Relaxed surfaces of PbLi2Cl6 (C2/m)

Miller indices refer to the conventional cell with roughly a = 6.5 Å, b = 11.3 Å, c = 6.3 Å, beta = 110.1°. A slab's termination, or an adsorbate's site, needn't be the most stable one. Unless it was free, the lattice is the bulk crystal's, which may come from another functional.

A (001) slab (18 Cl, 6 Li and 3 Pb atoms), relaxed in r2SCAN+rVV10:
27
Lattice="6.3727 0 0 -3.184 5.5203 0 0 0 29.0074" pbc="T T F"
Cl 4.263 0.002 7.199
Cl 1.055 1.827 7.202
Cl -2.128 3.694 7.199
Li 3.188 1.839 8.619
Li 0.001 3.68 8.619
Pb 3.188 5.519 8.622
Cl 5.317 1.827 10.045
Cl 2.131 3.689 10.035
Cl -1.074 5.519 10.045
Cl 0.01 0.017 13.092
Cl 3.199 1.879 13.082
Cl 0.029 3.71 13.082
Li 2.141 0.026 14.504
Li -1.047 1.867 14.504
Pb 2.141 3.707 14.504
Cl 4.267 0.014 15.926
Cl 1.084 1.876 15.915
Cl -2.12 3.704 15.926
Cl 2.15 0.066 18.963
Cl -1.017 1.895 18.963
Cl 2.152 3.725 18.973
Li 4.279 0.054 20.388
Pb 1.094 1.895 20.385
Li -2.091 3.733 20.388
Cl 0.039 0.067 21.806
Cl 3.203 1.891 21.808
Cl 0.038 3.72 21.808

A (11-2) slab (24 Cl, 8 Li and 4 Pb atoms), relaxed in r2SCAN+rVV10:
36
Lattice="6.3727 0 0 -1.0427 10.937 0 0 0 27.6585" pbc="T T F"
Cl 3.364 7.158 7.292
Cl 0.086 5.474 8.131
Li 5.345 7.565 8.606
Cl 3.223 4.019 9.156
Pb 2.157 6.344 9.351
Cl 0.959 8.557 9.543
Cl 0.012 2.382 10.149
Li 5.34 4.696 10.373
Cl 4.234 7.038 10.673
Cl 3.227 0.854 11.131
Li 2.15 3.196 11.318
Cl 1.083 5.494 11.515
Cl 5.343 10.247 12.121
Pb 5.331 1.616 12.341
Cl 4.28 3.921 12.558
Cl 2.144 8.692 13.142
Li 2.143 0.073 13.325
Cl 1.074 2.386 13.523
Cl 5.345 7.138 14.135
Li 4.276 9.451 14.333
Cl 4.275 0.833 14.516
Cl 2.139 5.604 15.101
Pb 1.088 7.908 15.317
Cl 0.034 10.214 15.537
Cl 5.336 4.031 16.143
Li 4.269 6.328 16.341
Cl 3.192 8.671 16.528
Cl 2.185 2.486 16.986
Li 1.079 4.828 17.285
Cl 0.034 7.142 17.509
Cl 5.46 0.968 18.115
Pb 4.262 3.18 18.307
Cl 3.196 5.505 18.502
Li 1.074 1.96 19.052
Cl -0.04 4.05 19.528
Cl 3.055 2.367 20.367

A (111) slab (24 Cl, 8 Li and 4 Pb atoms), relaxed in r2SCAN+rVV10:
36
Lattice="6.3727 0 0 2.1365 9.3946 0 0 0 29.2756" pbc="T T F"
Cl 1.23 0.608 7.267
Cl 6.457 8.431 8.302
Li 3.21 1.168 8.523
Cl 5.196 2.263 9.326
Pb 0.022 0.047 9.409
Cl 3.218 7.109 9.483
Cl 2.101 0.892 10.636
Li 5.342 7.924 10.619
Cl 6.39 5.608 10.653
Li 2.143 6.548 11.74
Cl 7.458 8.86 11.664
Cl 3.211 4.202 11.798
Pb 5.328 5.08 12.909
Cl 4.279 7.395 12.865
Cl 6.379 2.768 12.953
Cl 7.438 5.978 14.013
Cl 3.202 1.315 14.116
Li 2.142 3.654 14.059
Li 5.325 2.208 15.217
Cl 4.265 4.546 15.159
Cl 2.165 9.278 15.262
Cl 1.088 3.093 16.322
Pb 2.138 0.781 16.367
Cl 5.324 7.861 16.411
Cl 4.255 1.659 17.478
Li 7.46 8.708 17.535
Cl 2.145 6.396 17.612
Cl 1.076 0.253 18.622
Cl 5.366 4.969 18.639
Li 4.261 7.332 18.656
Cl 6.385 8.147 19.792
Cl 2.27 3.599 19.95
Pb 7.445 5.814 19.867
Li 4.257 4.694 20.753
Cl 3.146 6.825 20.973
Cl 6.236 5.253 22.009

A (021) slab (18 Cl, 6 Li and 3 Pb atoms), relaxed in r2SCAN+rVV10:
27
Lattice="6.3751 0 0 1.0934 8.0577 0 0 0 27.0775" pbc="T T F"
Cl 5.15 0.297 7.254
Li 3.163 1.02 8.421
Cl 3.146 6.939 8.498
Cl 1.176 2.222 9.078
Pb 6.353 0.035 9.46
Cl 6.392 5.793 9.854
Cl 4.269 1.036 10.548
Li 4.268 6.769 10.867
Cl 3.22 4.488 11.229
Cl 2.143 7.834 11.772
Li 1.087 5.55 12.169
Cl 6.394 3.251 12.575
Cl 5.331 6.567 13.17
Pb 4.281 4.279 13.539
Cl 3.23 1.991 13.908
Cl 2.167 5.307 14.503
Li 1.1 3.008 14.908
Cl 6.419 0.723 15.305
Cl 5.342 4.069 15.848
Li 4.294 1.788 16.21
Cl 4.293 7.522 16.529
Cl 2.17 2.765 17.223
Pb 1.115 0.464 17.618
Cl 1.011 6.335 17.999
Cl 5.415 1.618 18.579
Li 5.399 7.537 18.657
Cl 2.318 0.202 19.823

A (001) slab (24 Cl, 8 Li and 4 Pb atoms), relaxed in r2SCAN+rVV10 with the first 12 atoms held:
36
Lattice="6.3727 0 0 -3.184 5.5203 0 0 0 34.8791" pbc="T T F"
Li 2.141 0.026 14.504
Li -1.047 1.867 14.504
Pb 2.141 3.707 14.504
Cl 4.267 0.015 15.926
Cl 1.084 1.876 15.915
Cl -2.119 3.704 15.926
Cl 2.152 0.066 18.953
Cl -1.018 1.897 18.953
Cl 2.151 3.724 18.964
Li 4.278 0.054 20.375
Pb 1.094 1.894 20.375
Li -2.091 3.733 20.375
Cl 4.263 0.002 7.199
Cl 1.055 1.827 7.202
Cl -2.128 3.694 7.199
Li 3.188 1.839 8.619
Li 0.001 3.68 8.619
Pb 3.188 5.519 8.622
Cl 5.317 1.827 10.045
Cl 2.131 3.689 10.035
Cl -1.074 5.519 10.045
Cl 0.01 0.017 13.092
Cl 3.199 1.879 13.082
Cl 0.029 3.71 13.082
Cl 0.036 0.063 21.787
Cl 3.206 1.89 21.798
Cl 0.036 3.721 21.798
Cl 4.309 0.082 24.835
Cl 1.104 1.912 24.844
Cl -2.082 3.773 24.835
Pb 0.047 0.081 26.257
Li 3.234 1.92 26.26
Li 0.047 3.761 26.26
Cl 2.156 0.078 27.68
Cl -1.01 1.906 27.68
Cl 2.18 3.774 27.677
